Relaxed structures from a DFT study of Co on Si's site in SiC (F-43m)

They can include metastable forms and reference structures, such as a clean host or a free molecule. Learned potentials proposed many of the starting structures, and made any amorphous part.

A periodic cell (C128CoSi127, net moment 1 μB), relaxed in r2SCAN:
256
Lattice="-8.7133 8.7133 8.7133 8.7133 -8.7133 8.7133 8.7133 8.7133 -8.7133" pbc="T T T"
Si 8.718 6.516 -6.517
Si 6.546 8.712 -6.533
C 7.626 5.428 -5.428
C 11.981 5.444 -5.444
C 5.447 7.622 -5.443
C 9.802 7.615 -5.435
Si 4.357 4.357 -4.357
Si 6.538 6.53 -4.354
Si 4.358 8.714 -4.356
Si 8.714 8.711 -4.354
Si 8.714 4.347 -4.346
Si 10.893 6.53 -4.35
C 7.624 3.26 -3.26
C 11.982 3.266 -3.266
C 5.445 5.445 -3.265
C 9.803 5.441 -3.262
C 3.269 7.625 -3.268
C 7.624 7.623 -3.265
C 5.445 9.804 -3.265
C 3.266 11.983 -3.266
Si 4.356 2.18 -2.18
Si 8.714 2.174 -2.174
Si 13.073 2.178 -2.178
Si 6.535 4.355 -2.177
Si 10.893 4.354 -2.175
Si 4.357 6.536 -2.178
Si 8.713 6.533 -2.177
Si 2.178 8.714 -2.179
Si 6.535 8.713 -2.177
Si 4.355 10.893 -2.177
Si 2.175 13.071 -2.175
C 3.265 1.092 -1.092
C 7.623 1.087 -1.087
C 11.986 1.088 -1.088
C 5.444 3.267 -1.089
C 9.804 3.265 -1.087
C 3.268 5.449 -1.09
C 7.624 5.444 -1.088
C 1.089 7.625 -1.09
C 5.446 7.624 -1.089
C 3.267 9.802 -1.089
C 1.088 11.979 -1.089
C 3.261 14.161 -1.086
C 1.093 16.332 -1.093
Si 4.35 0 0
Si 8.714 0 0
Si 13.079 0 0
Co 17.387 0 0
Si 2.166 2.179 -0.019
Si 6.533 2.177 0
Si 10.895 2.177 0.001
Si 4.354 4.356 -0.003
Si 8.714 4.355 0.001
Si 2.178 6.536 0
Si 6.534 6.534 0
Si -0.001 8.713 0
Si 4.357 8.713 0
Si 2.178 10.891 0.001
Si 0 13.067 0.003
Si 4.354 13.071 0.003
Si 2.166 15.248 0.019
C 3.265 -1.093 1.092
C 7.623 -1.087 1.087
C 11.986 -1.088 1.088
C 1.093 1.095 1.093
C 5.441 1.088 1.088
C 9.804 1.089 1.089
C 14.17 1.088 1.088
C -1.091 3.275 1.09
C 3.261 3.265 1.086
C 7.623 3.266 1.089
C 11.984 3.267 1.09
C 1.088 5.447 1.089
C 5.444 5.444 1.089
C 9.803 5.445 1.09
C -1.09 7.624 1.09
C 3.267 7.624 1.089
C 7.624 7.623 1.089
C 1.089 9.802 1.09
C 5.446 9.802 1.089
C -1.09 11.979 1.091
C 3.268 11.978 1.091
C 1.089 14.147 1.099
C -1.084 16.287 1.138
Si 4.356 -2.18 2.18
Si 8.714 -2.174 2.175
Si 13.073 -2.178 2.178
Si 2.165 -0.019 2.178
Si 6.533 0 2.177
Si 10.895 0.001 2.177
Si -0.019 2.177 2.177
Si 4.35 2.175 2.175
Si 8.713 2.178 2.178
Si 13.075 2.177 2.177
Si -2.18 4.361 2.18
Si 2.175 4.355 2.176
Si 6.533 4.354 2.177
Si 10.892 4.356 2.179
Si -0.001 6.536 2.18
Si 4.355 6.534 2.177
Si 8.713 6.534 2.178
Si -2.179 8.714 2.18
Si 2.178 8.713 2.179
Si 6.535 8.713 2.178
Si 0 10.89 2.181
Si 4.357 10.891 2.179
Si -2.176 13.067 2.183
Si 2.179 13.063 2.183
C 7.624 -3.26 3.261
C 11.982 -3.266 3.266
C 5.444 -1.089 3.267
C 9.804 -1.087 3.265
C -1.091 1.09 3.275
C 3.261 1.086 3.265
C 7.623 1.089 3.266
C 11.984 1.09 3.267
C -3.267 3.269 3.269
C 1.087 3.265 3.265
C 5.442 3.265 3.265
C 9.802 3.268 3.268
C -1.091 5.448 3.27
C 3.266 5.444 3.266
C 7.622 5.444 3.266
C -3.27 7.625 3.27
C 1.089 7.624 3.269
C 5.445 7.623 3.266
C -1.09 9.801 3.269
C 3.269 9.801 3.268
C -3.268 11.979 3.269
C 1.09 11.975 3.273
Si 8.714 -4.347 4.347
Si 4.357 -4.357 4.358
Si 6.535 -2.177 4.355
Si 10.893 -2.175 4.354
Si 4.354 -0.003 4.356
Si 8.714 0 4.355
Si -2.18 2.179 4.361
Si 2.175 2.175 4.355
Si 6.533 2.177 4.354
Si 10.892 2.179 4.357
Si -4.358 4.358 4.358
Si -0.004 4.357 4.357
Si 4.355 4.355 4.356
Si 8.71 4.356 4.357
Si -2.181 6.537 4.359
Si 2.179 6.535 4.357
Si 6.533 6.534 4.353
Si 0 8.713 4.359
Si 4.358 8.712 4.357
Si -2.179 10.89 4.359
Si 2.18 10.889 4.36
C 7.626 -5.428 5.428
C 11.981 -5.444 5.444
C 5.445 -3.265 5.445
C 9.804 -3.262 5.441
C 3.267 -1.09 5.448
C 7.624 -1.088 5.444
C 1.088 1.089 5.447
C 5.443 1.088 5.444
C 9.803 1.089 5.445
C -1.091 3.269 5.448
C 3.266 3.266 5.444
C 7.622 3.265 5.444
C -3.272 5.448 5.449
C 1.089 5.445 5.445
C 5.446 5.444 5.445
C 9.8 5.449 5.449
C -1.09 7.625 5.448
C 3.27 7.623 5.447
C 7.622 7.624 5.439
C -3.269 9.802 5.447
C 1.091 9.8 5.449
C 5.447 9.805 5.443
Si 8.718 -6.516 6.517
Si 6.537 -4.354 6.53
Si 10.893 -4.35 6.53
Si 4.357 -2.178 6.536
Si 8.713 -2.177 6.533
Si 2.178 -0.001 6.536
Si 6.534 0 6.534
Si -0.001 2.179 6.536
Si 4.355 2.177 6.534
Si 8.713 2.177 6.534
Si -2.181 4.359 6.537
Si 2.179 4.357 6.535
Si 6.533 4.352 6.534
Si -4.363 6.538 6.539
Si 0 6.535 6.536
Si 4.362 6.536 6.536
Si 8.694 6.536 6.537
Si -2.181 8.713 6.537
Si 2.182 8.712 6.537
Si 6.546 8.714 6.533
C 7.63 -7.573 7.575
C 5.446 -5.442 7.622
C 9.802 -5.434 7.615
C 3.268 -3.268 7.626
C 7.624 -3.265 7.623
C 1.089 -1.09 7.625
C 5.446 -1.089 7.625
C -1.09 1.09 7.625
C 3.267 1.089 7.624
C 7.623 1.089 7.623
C -3.27 3.269 7.625
C 1.089 3.269 7.624
C 5.445 3.265 7.623
C -1.09 5.447 7.625
C 3.27 5.446 7.623
C 7.622 5.438 7.624
C -3.272 7.625 7.626
C 1.091 7.624 7.624
C 5.457 7.625 7.626
Si 6.546 -6.532 8.713
Si 4.358 -4.356 8.715
Si 8.714 -4.353 8.711
Si 2.178 -2.179 8.714
Si 6.535 -2.177 8.714
Si -0.001 0 8.714
Si 4.356 0 8.714
Si -2.179 2.179 8.714
Si 2.178 2.179 8.713
Si 6.535 2.177 8.714
Si 0 4.358 8.713
Si 4.358 4.356 8.712
Si -2.181 6.536 8.713
Si 2.182 6.536 8.713
Si 6.546 6.532 8.714
C 5.445 -3.265 9.804
C 3.267 -1.089 9.803
C 1.089 1.09 9.802
C 5.446 1.089 9.803
C -1.089 3.269 9.802
C 3.268 3.268 9.802
C -3.269 5.446 9.803
C 1.091 5.448 9.8
C 5.446 5.442 9.805
Si 4.355 -2.177 10.893
Si 2.178 0.001 10.891
Si 0 2.18 10.891
Si 4.357 2.178 10.891
Si -2.179 4.359 10.89
Si 2.18 4.359 10.889
C 3.266 -3.266 11.983
C 1.088 -1.089 11.98
C -1.089 1.09 11.979
C 3.267 1.09 11.979
C -3.268 3.269 11.979
C 1.09 3.272 11.976
Si 2.175 -2.175 13.072
Si 0 0.003 13.068
Si 4.354 0.003 13.071
Si -2.176 2.183 13.068
Si 2.179 2.183 13.064
C 1.088 1.099 14.148
C 3.261 -1.086 14.162
Si 2.165 0.019 15.249

A periodic cell (C128CoSi127, charge -1, net moment 4 μB), relaxed in r2SCAN:
256
Lattice="-8.7133 8.7133 8.7133 8.7133 -8.7133 8.7133 8.7133 8.7133 -8.7133" pbc="T T T"
C 7.572 7.573 -7.554
Si 8.705 6.537 -6.532
Si 6.536 8.706 -6.532
C 7.624 5.433 -5.43
C 5.432 7.625 -5.43
Si 4.354 4.355 -4.354
Si 8.711 4.353 -4.351
Si 6.532 6.533 -4.356
Si 4.352 8.712 -4.351
C 3.266 3.267 -3.267
C 7.623 3.262 -3.262
C 11.978 3.268 -3.268
C 5.443 5.444 -3.264
C 9.802 5.444 -3.264
C 3.261 7.625 -3.262
C 7.623 7.624 -3.265
C 5.443 9.803 -3.264
C 3.267 11.979 -3.268
Si 4.351 2.175 -2.175
Si 8.712 2.176 -2.176
Si 2.174 4.352 -2.175
Si 6.532 4.354 -2.176
Si 10.891 4.357 -2.178
Si 4.353 6.533 -2.176
Si 8.712 6.535 -2.179
Si 2.175 8.713 -2.176
Si 6.534 8.713 -2.179
Si 4.356 10.892 -2.178
C 3.265 1.089 -1.089
C 7.622 1.087 -1.088
C 11.982 1.089 -1.089
C 1.088 3.266 -1.089
C 5.444 3.267 -1.088
C 9.802 3.266 -1.088
C 3.265 5.445 -1.088
C 7.623 5.445 -1.088
C 1.086 7.623 -1.088
C 5.444 7.624 -1.088
C 3.265 9.803 -1.088
C 1.088 11.983 -1.089
Co -0.001 0 0
Si 4.347 0 0
Si 8.712 0 0
Si 13.077 0 0
Si 2.166 2.168 0.01
Si 6.531 2.177 0.001
Si 10.894 2.177 0
Si -0.001 4.348 0
Si 4.355 4.356 0.002
Si 8.712 4.355 0
Si 2.176 6.532 0.001
Si 6.534 6.535 0.001
Si -0.001 8.713 0
Si 4.354 8.713 0
Si 2.176 10.895 0
Si -0.001 13.078 0
C 3.265 -1.089 1.09
C 7.622 -1.088 1.088
C 11.982 -1.089 1.09
C 5.443 1.089 1.09
C 9.802 1.088 1.088
C 14.16 1.089 1.09
C -1.09 3.266 1.09
C 3.273 3.274 1.09
C 7.622 3.266 1.089
C 11.98 3.267 1.089
C 1.088 5.444 1.09
C 5.446 5.447 1.089
C 9.801 5.445 1.089
C -1.089 7.623 1.088
C 3.265 7.623 1.089
C 7.623 7.624 1.089
C 1.086 9.803 1.088
C 5.444 9.802 1.089
C -1.09 11.983 1.09
C 3.265 11.981 1.089
C 1.088 14.161 1.09
C 1.139 1.14 1.159
Si 4.351 -2.175 2.176
Si 8.712 -2.176 2.177
Si 13.072 -2.178 2.182
Si 2.175 0.007 2.181
Si 6.531 0 2.179
Si 10.893 0 2.179
Si 0.006 2.176 2.181
Si 4.352 2.178 2.182
Si 8.712 2.176 2.177
Si 13.074 2.175 2.176
Si -2.176 4.352 2.176
Si 2.177 4.353 2.182
Si 6.533 4.357 2.179
Si 10.892 4.354 2.177
Si -0.001 6.532 2.178
Si 4.355 6.534 2.179
Si 8.713 6.535 2.18
Si -2.177 8.713 2.177
Si 2.175 8.713 2.177
Si 6.534 8.714 2.18
Si -0.002 10.895 2.179
Si 4.353 10.893 2.177
Si -2.179 13.073 2.182
Si 2.174 13.075 2.176
C 3.266 -3.267 3.268
C 7.623 -3.263 3.263
C 11.978 -3.268 3.269
C 1.09 -1.091 3.274
C 5.445 -1.089 3.269
C 9.802 -1.089 3.268
C -1.092 1.091 3.274
C 3.279 1.088 3.284
C 7.623 1.089 3.268
C 11.98 1.089 3.269
C -3.268 3.267 3.268
C 1.087 3.28 3.284
C 5.446 3.268 3.269
C 9.801 3.263 3.263
C -1.09 5.446 3.269
C 3.267 5.447 3.269
C 7.622 5.444 3.265
C -3.264 7.624 3.263
C 1.087 7.624 3.268
C 5.443 7.623 3.265
C -1.09 9.803 3.268
C 3.261 9.802 3.263
C -3.269 11.979 3.269
C 1.088 11.981 3.269
Si 4.354 -4.355 4.355
Si 8.711 -4.353 4.352
Si 2.175 -2.177 4.357
Si 6.533 -2.178 4.356
Si 10.89 -2.179 4.359
Si -0.001 0 4.354
Si 4.359 0.001 4.362
Si 8.712 0 4.357
Si -2.178 2.176 4.357
Si 2.179 2.18 4.358
Si 6.534 2.179 4.359
Si 10.891 2.178 4.356
Si -4.356 4.355 4.355
Si 0 4.36 4.362
Si 4.357 4.358 4.359
Si 8.713 4.353 4.352
Si -2.179 6.534 4.356
Si 2.178 6.535 4.359
Si 6.536 6.537 4.358
Si -0.001 8.713 4.357
Si 4.352 8.714 4.352
Si -2.18 10.891 4.359
Si 2.177 10.892 4.356
C 5.444 -3.266 5.445
C 9.801 -3.268 5.446
C 3.268 -1.09 5.449
C 7.624 -1.09 5.447
C 1.088 1.09 5.448
C 9.801 1.09 5.447
C -1.091 3.269 5.449
C 3.268 3.269 5.45
C 7.623 3.268 5.446
C -3.267 5.445 5.445
C 5.445 5.447 5.446
C 9.8 5.433 5.431
C -1.091 7.625 5.447
C 3.266 7.624 5.446
C 7.621 7.622 5.44
C -3.269 9.803 5.446
C 1.089 9.802 5.447
C 5.432 9.801 5.431
C 5.45 1.089 5.452
C 1.088 5.451 5.452
Si 6.534 -4.36 6.533
Si 4.356 -2.179 6.536
Si 8.712 -2.181 6.536
Si 2.177 0 6.535
Si 6.536 0 6.538
Si -0.001 2.178 6.535
Si 4.358 2.18 6.537
Si 8.713 2.181 6.536
Si -2.18 4.357 6.536
Si 2.179 4.359 6.537
Si 6.537 4.362 6.538
Si 10.89 4.36 6.533
Si -4.361 6.535 6.533
Si -0.001 6.537 6.538
Si 4.36 6.538 6.538
Si 8.72 6.537 6.533
Si -2.182 8.713 6.536
Si 2.18 8.714 6.536
Si 6.536 8.721 6.533
Si 4.359 10.891 6.533
C 5.438 -5.439 7.624
C 3.265 -3.266 7.626
C 7.623 -3.269 7.624
C 1.088 -1.089 7.625
C 5.446 -1.09 7.626
C -1.09 1.089 7.625
C 3.267 1.089 7.625
C 7.625 1.09 7.626
C -3.267 3.266 7.626
C 1.088 3.268 7.625
C 5.446 3.268 7.625
C -5.44 5.439 7.624
C -1.091 5.447 7.626
C 3.267 5.447 7.625
C 7.623 5.447 7.624
C -3.271 7.624 7.624
C 1.089 7.626 7.626
C 5.446 7.624 7.624
Si 6.545 -6.546 8.704
Si 4.356 -4.357 8.712
Si 2.177 -2.178 8.714
Si 6.535 -2.182 8.713
Si -0.001 0 8.714
Si 4.357 0 8.714
Si -2.179 2.178 8.714
Si 2.177 2.178 8.714
Si 6.535 2.181 8.714
Si -4.358 4.357 8.712
Si -0.001 4.358 8.714
Si 4.356 4.357 8.715
Si -6.547 6.546 8.704
Si -2.183 6.536 8.713
Si 2.18 6.536 8.714
Si 6.545 6.546 8.723
C 5.446 -3.268 9.803
C 3.267 -1.089 9.803
C 1.088 1.089 9.803
C 5.446 1.09 9.802
C -1.09 3.268 9.803
C 3.265 3.266 9.802
C -3.269 5.447 9.803
C 1.089 5.447 9.802
C 5.438 5.439 9.803
Si 4.358 -2.18 10.891
Si 2.177 0 10.893
Si -0.002 2.178 10.893
Si 4.356 2.179 10.892
Si -2.181 4.359 10.891
Si 2.178 4.357 10.892
C 3.268 -3.269 11.978
C 1.088 -1.09 11.98
C -1.091 1.09 11.98
C 3.268 1.09 11.978
C -3.271 3.269 11.978
C 1.089 3.269 11.978
Si 2.179 -2.18 13.07
Si -0.001 0 13.074
Si 4.359 -0.001 13.065
Si -2.181 2.18 13.07
Si 2.175 2.176 13.071
C 3.279 -1.088 14.144
C -1.089 3.28 14.144
C 1.09 1.091 14.154
Si 2.175 -0.008 15.246
Si -0.009 2.177 15.246
C 1.139 -1.14 16.268
C -1.141 1.14 16.268
